Relaxed structures: Cc BiScO3(010) on P4mm BaTiO3(110)

1 cell of BiScO3(010) on 4 of BaTiO3(110), with [100] along [1-12]; the film is strained by +0.4% and −3.7% in the plane and +1.6% along its normal. The learned potential PET-MAD placed the film on the substrate, for up to three pairs of terminations. DFT then relaxed up to 6 Å on each side of the interface, with the rest of the substrate held and the rest of the film rigid, and the same atoms of each slab alone.

The interface (28 Ba, 28 Bi, 168 O, 28 Sc and 28 Ti atoms), relaxed in r2SCAN+rVV10:
280
Lattice="8.0758 5.6231 0 -8.0758 5.6231 0 0 0 53.76" pbc="T T F"
O 1.973 1.396 6.874
O -2.065 7.019 6.874
O 1.973 7.019 6.874
O 6.011 7.019 6.874
Ba -4.04 5.618 7.896
Ba -0.002 5.618 7.896
Ba 4.036 5.618 7.896
Ba -0.002 11.241 7.896
Ti -1.979 2.592 8.138
Ti 2.059 2.592 8.138
O -4.111 2.929 8.057
O -0.073 2.929 8.057
O 3.964 2.929 8.057
Ti -1.979 8.215 8.138
Ti 2.059 8.215 8.138
O -0.074 8.552 8.057
O -6.12 4.353 9.381
O -2.082 4.353 9.381
O 1.956 4.353 9.381
O 5.994 4.353 9.381
O -2.053 1.456 9.545
O 1.985 1.456 9.545
O -2.053 7.079 9.545
O 1.985 7.079 9.545
O -4.129 5.612 10.849
O -0.091 5.612 10.849
O 3.947 5.612 10.849
O 7.985 5.612 10.849
Ba 0.016 2.79 10.894
Ti -5.972 5.542 10.851
Ti -1.935 5.542 10.851
Ti 2.103 5.542 10.851
Ti 6.141 5.542 10.851
Ba -4.022 8.413 10.894
Ba 0.016 8.413 10.894
Ba 4.054 8.413 10.894
O 1.974 1.406 12.277
O -2.063 4.217 12.277
O 1.974 4.217 12.277
O 6.012 4.217 12.277
O -2.064 7.029 12.277
O 1.974 7.029 12.277
O 6.012 7.029 12.277
O 1.974 9.841 12.277
Ti -1.951 2.812 13.682
O -0.085 2.812 13.682
Ti 2.087 2.812 13.682
O 3.953 2.812 13.682
Ba -8.063 5.623 13.682
Ba -4.025 5.623 13.682
Ba 0.013 5.623 13.682
Ba 4.051 5.623 13.682
Ti -1.951 8.435 13.682
O -0.085 8.435 13.682
Ti 2.087 8.435 13.682
O 3.953 8.435 13.682
O 1.974 1.406 15.088
O -2.063 4.217 15.088
O 1.974 4.217 15.088
O 6.012 4.217 15.088
O -2.064 7.029 15.088
O 1.974 7.029 15.088
O 6.012 7.029 15.088
O 1.974 9.841 15.088
Ba -4.025 2.812 16.494
Ba 0.013 2.812 16.494
Ti -5.989 5.623 16.494
O -4.123 5.623 16.494
Ti -1.951 5.623 16.494
O -0.085 5.623 16.494
Ti 2.087 5.623 16.494
O 3.953 5.623 16.494
Ti 6.125 5.623 16.494
O 7.991 5.623 16.494
Ba -4.025 8.435 16.494
Ba 0.013 8.435 16.494
O 1.974 1.406 17.9
O -2.063 4.217 17.9
O 1.974 4.217 17.9
O 6.012 4.217 17.9
O -2.064 7.029 17.9
O 1.974 7.029 17.9
O 6.012 7.029 17.9
O 1.974 9.841 17.9
Ti -1.951 2.812 19.306
O -0.085 2.812 19.306
Ti 2.087 2.812 19.306
O 3.953 2.812 19.306
Ba -8.063 5.623 19.306
Ba -4.025 5.623 19.306
Ba 0.013 5.623 19.306
Ba 4.051 5.623 19.306
Ti -1.951 8.435 19.306
O -0.085 8.435 19.306
Ti 2.087 8.435 19.306
O 3.953 8.435 19.306
O -2.06 1.436 20.698
O 1.977 1.423 20.725
O -2.058 4.247 20.716
O 1.975 4.236 20.685
O 6.003 4.234 20.698
O -2.072 7.056 20.72
O 1.957 7.098 20.693
O 1.977 9.867 20.737
Ba -4.019 2.822 22.065
Ti 2.083 5.53 22.07
Ti -5.976 5.629 22.141
Ti -1.912 5.614 22.123
Ti 6.107 5.586 22.087
O 7.965 5.612 22.121
O -0.069 5.667 22.098
O 3.96 5.686 22.07
Ba -0.023 8.446 22.088
Ba 0.02 2.796 22.184
O -4.124 5.627 22.152
Ba -4.047 8.414 22.203
O 1.993 4.356 23.433
O 1.942 1.422 23.5
O -2.019 1.465 23.535
O -1.964 4.227 23.509
O 5.932 4.253 23.483
O -6.092 4.246 23.601
O -2.039 7.062 23.553
O 1.96 7.07 23.593
Ba 4.055 5.63 24.819
Ti 1.97 8.372 24.803
O -4.081 2.849 24.914
Ba 7.839 5.567 24.916
O -0.042 8.546 24.909
Ti -2.203 2.771 24.967
Ba -3.82 5.564 24.952
Ba 0.069 5.554 24.957
Ti -1.91 8.373 25.061
O -4.201 8.239 25.216
Ti 1.997 2.225 25.275
O 0.171 2.808 25.257
O -6.08 6.088 25.873
O -2.031 1.484 26.333
O -1.952 4.144 26.285
O -1.888 7.071 26.306
O 5.806 4.199 26.371
O 1.894 7.564 26.508
O 2.669 4.639 26.571
O 1.884 2.371 27.32
Bi 3.912 3.223 27.532
Bi -0.34 3.134 27.567
O 0.081 5.244 27.666
O -4.035 5.675 27.845
O -0.003 10.994 27.815
Sc 6.103 5.757 27.901
Sc 2.003 5.933 27.932
Sc -6.083 5.988 27.937
Sc -1.993 5.849 27.969
Bi -4.01 3.247 28.149
Bi 0.178 8.683 28.245
O 4.063 6.44 28.321
O 2.101 9.658 28.812
O -2.053 4.067 29.055
O 5.432 4.371 29.358
O -1.636 7.175 29.396
O 1.381 7.178 29.443
O 2.534 4.479 29.476
O -1.562 1.282 29.658
O 1.664 1.245 29.796
Bi 4.099 5.749 30.365
O 4.002 8.427 30.354
O -0.039 9.311 30.396
Sc -2.011 3.006 30.808
Sc 2.03 3.024 30.838
Sc -2.02 8.607 30.792
Sc 1.999 8.632 30.807
Bi 0.04 0.336 30.863
O 0.015 3.442 31.191
Bi -4.059 5.76 31.197
Bi 0.005 5.989 31.151
O -4.039 8.099 31.244
O -5.795 4.64 32.039
O -2.487 4.543 32.107
O -1.459 7.217 32.193
O 1.649 7.179 32.173
O 1.488 1.69 32.439
O -1.673 1.765 32.505
O 2.516 4.319 32.48
O 5.716 4.289 32.482
Bi -0.013 2.932 33.404
Bi 4.078 3.121 33.418
O 0 5.329 33.369
O -4.038 6.348 33.371
Sc -2.011 5.835 33.745
Sc -6.058 5.832 33.763
Sc 2.018 5.833 33.776
Sc 6.062 5.833 33.792
Bi -3.992 3.123 34.12
Bi -0.009 8.556 34.135
O 4.036 6.345 34.169
O -0.001 10.953 34.17
O -1.673 7.392 35.031
O -5.559 4.314 35.052
O -2.355 4.292 35.058
O 1.484 7.308 35.107
O -1.522 1.508 35.423
O 1.678 1.478 35.425
O 5.526 4.502 35.382
O 2.365 4.576 35.448
Bi 4.025 5.743 36.347
O 4.038 8.141 36.312
O 0 9.16 36.314
Bi 0.04 0.31 36.361
Sc -2.019 3.021 36.718
Sc 2.024 3.022 36.735
Sc -2.02 8.644 36.705
Sc 2.027 8.647 36.688
O -0.002 3.533 37.112
Bi -4.047 5.744 37.078
Bi 0.046 5.934 37.062
O -4.039 8.141 37.113
O -2.554 4.496 38.05
O -5.711 4.58 37.974
O -1.521 7.126 37.995
O 1.683 7.103 38.001
O 1.488 1.69 38.324
O -1.673 1.765 38.391
O 2.516 4.319 38.366
O 5.716 4.289 38.367
Bi -0.013 2.932 39.29
Bi 4.078 3.121 39.303
O 0 5.329 39.255
O -4.038 6.348 39.256
Sc -6.058 5.832 39.648
Sc -2.011 5.835 39.631
Sc 2.018 5.833 39.661
Sc 6.062 5.833 39.678
Bi -3.992 3.123 40.005
Bi -0.009 8.556 40.021
O 4.036 6.345 40.055
O -0.001 10.953 40.055
O -5.559 4.314 40.938
O -2.355 4.292 40.943
O -1.673 7.392 40.917
O 1.484 7.308 40.992
O -1.522 1.508 41.309
O 1.678 1.478 41.31
O 5.526 4.502 41.267
O 2.365 4.576 41.334
O 4.026 8.093 42.141
Bi 4.026 5.73 42.187
O -0.012 9.083 42.191
Bi 0.068 0.298 42.285
Sc 2.035 8.661 42.542
Sc -2.084 2.99 42.616
Sc -2.026 8.632 42.563
Sc 1.992 3.001 42.669
Bi 0.02 5.969 42.93
O -0.09 3.667 43.002
O 3.985 2.847 43.085
Bi -4.032 5.846 43.076
O -1.881 6.833 43.623
O -5.901 4.678 43.719
O 1.796 7.123 43.902
O 1.285 1.64 44.1
O -2.93 4.28 44.093
O 6.033 4.209 44.236
O -1.672 1.794 44.261
O 2.15 4.053 44.705
O -0.083 5.48 45.064
Bi 0.069 3.167 45.153
O -4.179 6.47 45.165
Bi 4.251 3.29 45.273
Sc -6.215 5.698 45.419
Sc 6.21 5.811 45.369
Sc 2.216 5.966 45.519
Sc -2.058 6 45.648
O 4.218 5.59 45.856
Bi -3.78 3.234 45.961
Bi 0.268 8.509 45.976
O -0.05 11.136 46.103
O -5.477 4.253 46.53
O -1.651 7.76 46.477
O -2.326 4.394 46.786
O 1.466 7.098 46.895

The strained slab of Cc BiScO3(010) alone (28 Bi, 84 O and 28 Sc atoms), relaxed in r2SCAN+rVV10:
140
Lattice="8.0758 5.6231 0 -8.0758 5.6231 0 0 0 33.6" pbc="T T F"
O 1.438 1.525 6.63
O 5.736 4.393 6.746
O 2.591 4.287 6.983
O -1.645 2.162 7.087
O -0.071 5.497 7.436
Bi 0.261 2.911 7.6
Bi 4.268 3.256 7.579
O -3.89 5.631 7.675
Sc 6.011 6.007 7.88
Sc -5.896 5.982 7.987
Sc 1.857 5.729 8.094
Sc -1.9 5.818 8.137
Bi -3.85 3.282 8.252
O 3.896 6.499 8.36
Bi 0.046 8.785 8.352
O -0.1 11.104 8.446
O 2.139 9.698 8.828
O -1.702 7.454 9.207
O -2.078 4.245 9.312
O 5.124 4.313 9.429
O 1.274 7.277 9.395
O 1.763 1.518 9.598
O 2.186 4.699 9.8
O 6.195 6.845 9.898
Bi 4.026 5.872 10.448
O 3.974 8.473 10.433
O -0.117 9.294 10.493
Bi 0.013 0.342 10.586
Sc 1.97 8.655 10.824
Sc -2.109 8.627 10.884
Sc -2.032 3.011 10.966
Sc 2.023 3.046 10.972
Bi 0.073 5.93 11.246
O -0.021 3.469 11.324
Bi -4.04 5.725 11.341
O -4.071 8.09 11.363
O -5.789 4.622 12.112
O -1.571 7.108 12.149
O 1.661 7.16 12.201
O -2.578 4.459 12.314
O 1.485 1.689 12.534
O -1.676 1.763 12.601
O 2.513 4.318 12.576
O 5.713 4.288 12.577
Bi -0.016 2.93 13.499
Bi 4.075 3.12 13.513
O -0.002 5.328 13.464
O -4.041 6.346 13.466
Sc -2.014 5.833 13.841
Sc -6.06 5.831 13.858
Sc 2.016 5.831 13.871
Sc 6.059 5.832 13.888
Bi -3.995 3.121 14.215
Bi -0.012 8.554 14.231
O 4.033 6.343 14.264
O -0.004 10.951 14.265
O -5.562 4.313 15.148
O -1.676 7.391 15.127
O -2.358 4.29 15.153
O 1.481 7.306 15.202
O -1.525 1.506 15.518
O 1.675 1.476 15.52
O 5.523 4.5 15.477
O 2.362 4.575 15.544
Bi 4.022 5.742 16.442
O 4.036 8.139 16.407
O -0.003 9.158 16.409
Bi 0.037 0.308 16.456
Sc -2.022 3.02 16.814
Sc 2.021 3.02 16.831
Sc -2.022 8.642 16.801
Sc 2.024 8.645 16.784
O -0.005 3.531 17.207
Bi -4.05 5.742 17.173
Bi 0.043 5.933 17.158
O -4.042 8.139 17.208
O -2.557 4.495 18.145
O -5.714 4.579 18.069
O -1.524 7.124 18.09
O 1.68 7.102 18.096
O 1.485 1.689 18.42
O -1.676 1.763 18.486
O 2.513 4.318 18.461
O 5.713 4.288 18.463
Bi -0.016 2.93 19.385
Bi 4.075 3.12 19.399
O -0.002 5.328 19.35
O -4.041 6.346 19.352
Sc -6.06 5.831 19.744
Sc -2.014 5.833 19.727
Sc 2.016 5.831 19.756
Sc 6.059 5.832 19.773
Bi -3.995 3.121 20.101
Bi -0.012 8.554 20.116
O 4.033 6.343 20.15
O -0.004 10.951 20.151
O -5.562 4.313 21.033
O -2.358 4.29 21.039
O -1.676 7.391 21.012
O 1.481 7.306 21.088
O -1.525 1.506 21.404
O 1.675 1.476 21.406
O 5.523 4.5 21.363
O 2.362 4.575 21.429
O 4.023 8.092 22.236
Bi 4.023 5.728 22.283
O -0.015 9.081 22.287
Bi 0.065 0.296 22.38
Sc 2.032 8.66 22.638
Sc -2.087 2.988 22.712
Sc -2.029 8.63 22.658
Sc 1.99 3 22.764
Bi 0.018 5.968 23.025
O -0.092 3.666 23.097
O 3.983 2.845 23.18
Bi -4.035 5.845 23.172
O -1.884 6.831 23.719
O -5.904 4.676 23.815
O 1.793 7.121 23.998
O 1.282 1.638 24.195
O -2.933 4.278 24.188
O 6.03 4.208 24.331
O -1.675 1.792 24.356
O 2.147 4.051 24.8
Bi 0.066 3.165 25.249
O -0.086 5.479 25.159
O -4.181 6.469 25.26
Bi 4.248 3.289 25.369
Sc -6.218 5.697 25.514
Sc 6.208 5.809 25.464
Sc 2.213 5.964 25.614
Sc -2.061 5.998 25.743
O 4.215 5.588 25.951
Bi -3.783 3.232 26.057
Bi 0.265 8.508 26.071
O -0.053 11.135 26.198
O -5.48 4.251 26.625
O -1.654 7.758 26.573
O -2.329 4.393 26.882
O 1.463 7.096 26.991
